Relaxed structures: I4/mmm Mn2Au(103) on Cmmm Ta5B6(010)

2 cells of Mn2Au(103) on 4 of Ta5B6(010), with [010] along [001]; the film is strained by −0.8% and −3.6% in the plane and +2.4% along its normal. The learned potential PET-MAD placed the film on the substrate, for up to three pairs of terminations. DFT then relaxed up to 6 Å on each side of the interface, with the rest of the substrate held and the rest of the film rigid, and the same atoms of each slab alone.

The interface (12 Au, 48 B, 24 Mn and 40 Ta atoms), relaxed in r2SCAN+rVV10:
124
Lattice="0 3.2814 0 -12.5601 0 0 0 0 48" pbc="T T F"
B -12.557 1.637 6.994
B -9.417 1.637 6.994
B -6.277 1.637 6.994
B -3.137 1.637 6.994
Ta -10.987 3.278 7.373
Ta -7.847 3.278 7.373
Ta -4.707 3.278 7.373
Ta -1.567 3.278 7.373
Ta -9.419 1.637 9.274
Ta -6.279 1.637 9.274
Ta -3.139 1.637 9.274
Ta 0.001 1.637 9.274
B -10.99 3.279 9.953
B -7.85 3.279 9.953
B -4.71 3.279 9.953
B -1.57 3.279 9.953
B -9.42 3.279 11.034
B -6.28 3.279 11.034
B -3.14 3.279 11.034
B 0 3.279 11.034
Ta -10.99 1.639 11.752
Ta -7.85 1.639 11.752
Ta -4.71 1.639 11.752
Ta -1.57 1.639 11.752
Ta -9.42 0 13.555
Ta -6.28 0 13.555
Ta -3.14 0 13.555
Ta 0 0 13.555
B -10.99 1.641 14.274
B -7.85 1.641 14.274
B -4.71 1.641 14.274
B -1.57 1.641 14.274
B -9.42 1.641 15.246
B -6.28 1.641 15.246
B -3.14 1.641 15.246
B 0 1.641 15.246
Ta -10.99 0 16.142
Ta -7.85 0 16.142
Ta -4.71 0 16.142
Ta -1.57 0 16.142
B -9.42 1.641 17.037
B -6.28 1.641 17.037
B -3.14 1.641 17.037
B 0 1.641 17.037
B -10.99 1.641 18.01
B -7.85 1.641 18.01
B -4.71 1.641 18.01
B -1.57 1.641 18.01
Ta -9.42 0 18.728
Ta -6.28 0 18.728
Ta -3.14 0 18.728
Ta 0 0 18.728
Ta -10.99 1.641 20.533
Ta -7.85 1.641 20.533
Ta -4.71 1.641 20.533
Ta -1.57 1.641 20.533
B -9.42 0 21.263
B -6.28 0 21.263
B -3.14 0 21.263
B 0 0 21.263
B -10.99 0 22.322
B -7.85 0 22.322
B -4.71 0 22.322
B -1.57 0 22.322
Ta -9.42 1.641 23.051
Ta -6.28 1.641 23.051
Ta -3.14 1.641 23.051
Ta 0 1.641 23.051
Ta -10.976 0 24.828
Ta -1.586 0 24.8
Ta -7.851 0 24.922
Ta -4.727 0 24.901
B -12.558 1.641 25.493
B -9.423 1.641 25.62
B -3.154 1.641 25.564
B -6.288 1.641 25.681
B -11.011 1.641 26.538
B -1.567 1.641 26.451
B -7.866 1.641 26.687
B -4.701 1.641 26.663
Ta -0.035 0 27.31
Ta -3.051 0 27.45
Ta -9.506 0 27.515
Ta -6.276 0 27.546
B -1.493 1.641 28.101
B -11.13 1.641 28.245
B -4.549 1.641 28.424
B -7.986 1.641 28.464
Mn -8.156 0 30.046
Mn -4.03 0 30.025
Mn -10.027 1.641 29.965
Au -6.132 1.641 30.04
Mn -1.972 1.641 30.009
Au -12.269 0 30.145
Au -9.942 0 32.166
Mn -5.78 0 32.217
Mn -1.556 0 32.174
Mn -7.828 1.641 32.196
Au -3.668 1.641 32.191
Mn -12.036 1.641 32.252
Mn -11.68 0 34.358
Au -7.524 0 34.367
Mn -3.356 0 34.372
Mn -9.637 1.641 34.363
Mn -5.409 1.641 34.352
Au -1.24 1.641 34.366
Mn -9.279 0 36.508
Au -5.103 0 36.522
Mn -0.927 0 36.535
Au -11.383 1.641 36.522
Mn -7.207 1.641 36.535
Mn -2.999 1.641 36.508
Mn -11.062 0 38.731
Mn -6.854 0 38.705
Au -2.678 0 38.718
Au -8.958 1.641 38.718
Mn -4.782 1.641 38.731
Mn -0.574 1.641 38.705
Mn -8.637 0 40.928
Mn -4.429 0 40.901
Au -0.253 0 40.914
Mn -10.709 1.641 40.901
Au -6.533 1.641 40.914
Mn -2.357 1.641 40.928

The strained slab of I4/mmm Mn2Au(103) alone (12 Au and 24 Mn atoms), relaxed in r2SCAN+rVV10:
36
Lattice="0 3.2814 0 -12.5601 0 0 0 0 25.6" pbc="T T F"
Mn -8.149 0.002 7.342
Mn -3.977 0.002 7.306
Mn -10.258 1.643 7.306
Mn -1.869 1.643 7.342
Au -12.367 0.002 7.417
Au -6.087 1.643 7.417
Au -9.953 0.002 9.526
Mn -1.572 0.002 9.532
Mn -7.852 1.643 9.532
Au -3.673 1.643 9.526
Mn -5.794 0.002 9.559
Mn -12.074 1.643 9.559
Mn -11.693 0.002 11.713
Au -7.528 0.002 11.729
Mn -3.362 0.002 11.728
Mn -9.642 1.643 11.728
Mn -5.413 1.643 11.713
Au -1.248 1.643 11.729
Mn -9.276 0.002 13.885
Au -5.1 0.002 13.898
Mn -0.924 0.002 13.912
Au -11.38 1.643 13.898
Mn -7.204 1.643 13.912
Mn -2.996 1.643 13.885
Mn -11.059 0.002 16.108
Mn -6.851 0.002 16.081
Au -2.675 0.002 16.094
Au -8.955 1.643 16.094
Mn -4.779 1.643 16.108
Mn -0.571 1.643 16.081
Mn -8.634 0.002 18.304
Mn -4.426 0.002 18.277
Au -0.25 0.002 18.29
Mn -10.706 1.643 18.277
Au -6.53 1.643 18.29
Mn -2.354 1.643 18.304

The interface (12 Au, 48 B, 24 Mn and 40 Ta atoms), relaxed in r2SCAN+rVV10:
124
Lattice="0 3.2814 0 -12.5601 0 0 0 0 48" pbc="T T F"
B -12.555 3.28 7.019
B -9.415 3.28 7.019
B -6.275 3.28 7.019
B -3.135 3.28 7.019
Ta -10.985 1.639 7.398
Ta -7.845 1.639 7.398
Ta -4.705 1.639 7.398
Ta -1.565 1.639 7.398
Ta -12.558 3.281 9.296
Ta -9.418 3.281 9.296
Ta -6.278 3.281 9.296
Ta -3.138 3.281 9.296
B -10.989 1.64 9.954
B -7.849 1.64 9.954
B -4.709 1.64 9.954
B -1.569 1.64 9.954
B -9.42 1.64 10.964
B -6.28 1.64 10.964
B -3.14 1.64 10.964
B 0 1.64 10.964
Ta -10.99 0 11.843
Ta -7.85 0 11.843
Ta -4.71 0 11.843
Ta -1.57 0 11.843
B -9.42 1.641 12.738
B -6.28 1.641 12.738
B -3.14 1.641 12.738
B 0 1.641 12.738
B -10.99 1.641 13.711
B -7.85 1.641 13.711
B -4.71 1.641 13.711
B -1.57 1.641 13.711
Ta -9.42 0 14.43
Ta -6.28 0 14.43
Ta -3.14 0 14.43
Ta 0 0 14.43
Ta -10.99 1.641 16.234
Ta -7.85 1.641 16.234
Ta -4.71 1.641 16.234
Ta -1.57 1.641 16.234
B -9.42 0 16.964
B -6.28 0 16.964
B -3.14 0 16.964
B 0 0 16.964
B -10.99 0 18.023
B -7.85 0 18.023
B -4.71 0 18.023
B -1.57 0 18.023
Ta -9.42 1.641 18.752
Ta -6.28 1.641 18.752
Ta -3.14 1.641 18.752
Ta 0 1.641 18.752
Ta -10.99 0 20.557
Ta -7.85 0 20.557
Ta -4.71 0 20.557
Ta -1.57 0 20.557
B -9.42 1.641 21.276
B -6.28 1.641 21.276
B -3.14 1.641 21.276
B 0 1.641 21.276
B -10.99 1.641 22.248
B -7.85 1.641 22.248
B -4.71 1.641 22.248
B -1.57 1.641 22.248
Ta -9.41 0.001 23.137
Ta -3.154 0 23.133
Ta 0.001 0 23.108
Ta -6.282 0.001 23.156
B -10.988 1.641 24.013
B -1.576 1.641 24.005
B -7.846 1.642 24.064
B -4.722 1.642 24.062
B -9.414 1.642 25.039
B -3.158 1.642 25.032
B -0.002 1.642 25.023
B -6.286 1.642 25.078
Ta -1.573 0.001 25.647
Ta -10.998 0.001 25.669
Ta -7.849 0.002 25.791
Ta -4.727 0.002 25.789
Ta -3.081 1.643 27.536
Ta -9.482 1.643 27.56
Ta -0.022 1.642 27.593
Ta -6.285 1.644 27.67
B -11.019 0.002 27.942
B -1.56 0.002 27.9
B -7.941 0.003 28.282
B -4.629 0.003 28.285
Mn -10.277 0.006 29.873
Mn -2.055 0.006 29.873
Mn -8.278 1.646 30.029
Mn -4.141 1.647 30.02
Au -6.24 0.005 30.073
Au -12.414 1.648 30.336
Au -10.063 1.648 32.15
Mn -7.957 0.007 32.201
Au -3.783 0.007 32.173
Mn -5.904 1.647 32.235
Mn -1.707 1.648 32.229
Mn -12.152 0.008 32.379
Mn -9.759 0.008 34.375
Mn -5.53 0.008 34.367
Au -1.376 0.008 34.413
Mn -11.798 1.649 34.404
Au -7.65 1.648 34.38
Mn -3.49 1.648 34.382
Au -11.506 0.008 36.549
Mn -3.122 0.008 36.536
Mn -9.402 1.649 36.536
Au -5.226 1.649 36.549
Mn -7.33 0.008 36.562
Mn -1.05 1.649 36.562
Au -9.081 0.008 38.745
Mn -0.697 0.008 38.732
Mn -6.977 1.649 38.732
Au -2.801 1.649 38.745
Mn -4.905 0.008 38.758
Mn -11.185 1.649 38.758
Mn -10.832 0.008 40.928
Au -6.656 0.008 40.941
Mn -4.552 1.649 40.928
Au -0.376 1.649 40.941
Mn -2.48 0.008 40.955
Mn -8.76 1.649 40.955

The interface (12 Au, 48 B, 24 Mn and 40 Ta atoms), relaxed in r2SCAN+rVV10:
124
Lattice="0 3.2814 0 -12.5601 0 0 0 0 48" pbc="T T F"
B -10.989 1.64 6.857
B -7.849 1.64 6.857
B -4.709 1.64 6.857
B -1.569 1.64 6.857
Ta -9.421 3.278 7.598
Ta -6.281 3.278 7.598
Ta -3.141 3.278 7.598
Ta -0.001 3.278 7.598
B -10.992 1.637 8.572
B -7.852 1.637 8.572
B -4.712 1.637 8.572
B -1.572 1.637 8.572
B -9.423 1.639 9.528
B -6.283 1.639 9.528
B -3.143 1.639 9.528
B -0.003 1.639 9.528
Ta -10.991 3.28 10.251
Ta -7.851 3.28 10.251
Ta -4.711 3.28 10.251
Ta -1.571 3.28 10.251
Ta -9.42 1.641 12.063
Ta -6.28 1.641 12.063
Ta -3.14 1.641 12.063
Ta 0 1.641 12.063
B -10.99 0 12.792
B -7.85 0 12.792
B -4.71 0 12.792
B -1.57 0 12.792
B -9.42 0 13.851
B -6.28 0 13.851
B -3.14 0 13.851
B 0 0 13.851
Ta -10.99 1.641 14.581
Ta -7.85 1.641 14.581
Ta -4.71 1.641 14.581
Ta -1.57 1.641 14.581
Ta -9.42 0 16.386
Ta -6.28 0 16.386
Ta -3.14 0 16.386
Ta 0 0 16.386
B -10.99 1.641 17.104
B -7.85 1.641 17.104
B -4.71 1.641 17.104
B -1.57 1.641 17.104
B -9.42 1.641 18.077
B -6.28 1.641 18.077
B -3.14 1.641 18.077
B 0 1.641 18.077
Ta -10.99 0 18.972
Ta -7.85 0 18.972
Ta -4.71 0 18.972
Ta -1.57 0 18.972
B -9.42 1.641 19.868
B -6.28 1.641 19.868
B -3.14 1.641 19.868
B 0 1.641 19.868
B -10.99 1.641 20.84
B -7.85 1.641 20.84
B -4.71 1.641 20.84
B -1.57 1.641 20.84
Ta -9.42 0 21.559
Ta -6.28 0 21.559
Ta -3.14 0 21.559
Ta 0 0 21.559
Ta -1.568 1.642 23.338
Ta -10.973 1.642 23.37
Ta -7.854 1.643 23.392
Ta -4.732 1.642 23.364
B -3.146 0.002 24.037
B -12.557 0.002 24.05
B -9.414 0.002 24.137
B -6.292 0.002 24.131
B -10.972 0.003 25.193
B -7.853 0.003 25.231
B -4.735 0.003 25.182
B -1.567 0.003 25.167
Ta -12.559 1.644 25.813
Ta -3.146 1.644 25.787
Ta -6.295 1.644 25.95
Ta -9.411 1.644 25.954
Ta -11.05 0.004 27.706
Ta -4.643 0.004 27.679
Ta -7.851 0.005 27.827
Ta -1.588 0.004 27.761
B -3.123 1.645 28.038
B -0.026 1.645 28.084
B -9.508 1.646 28.439
B -6.19 1.646 28.44
Mn -11.83 1.648 30.017
Mn -3.6 1.648 30.019
Mn -9.831 0.006 30.178
Mn -5.697 0.007 30.168
Au -7.793 1.647 30.232
Au -1.4 0.008 30.492
Au -11.611 0.008 32.3
Au -5.327 1.649 32.322
Mn -7.449 0.008 32.392
Mn -3.251 0.008 32.385
Mn -9.504 1.649 32.358
Mn -1.138 1.649 32.536
Au -9.195 0.008 34.536
Mn -5.036 0.008 34.535
Mn -11.304 1.649 34.529
Mn -7.074 1.649 34.523
Mn -0.784 0.008 34.56
Au -2.922 1.649 34.569
Mn -10.946 0.008 36.691
Au -6.77 0.008 36.704
Mn -2.594 0.008 36.718
Mn -8.874 1.649 36.718
Mn -4.666 1.649 36.691
Au -0.49 1.649 36.704
Mn -8.521 0.008 38.887
Au -4.345 0.008 38.901
Mn -0.169 0.008 38.914
Au -10.625 1.649 38.901
Mn -6.449 1.649 38.914
Mn -2.241 1.649 38.887
Mn -10.304 0.008 41.11
Mn -6.096 0.008 41.083
Au -1.92 0.008 41.097
Mn -12.376 1.649 41.083
Au -8.2 1.649 41.097
Mn -4.024 1.649 41.11
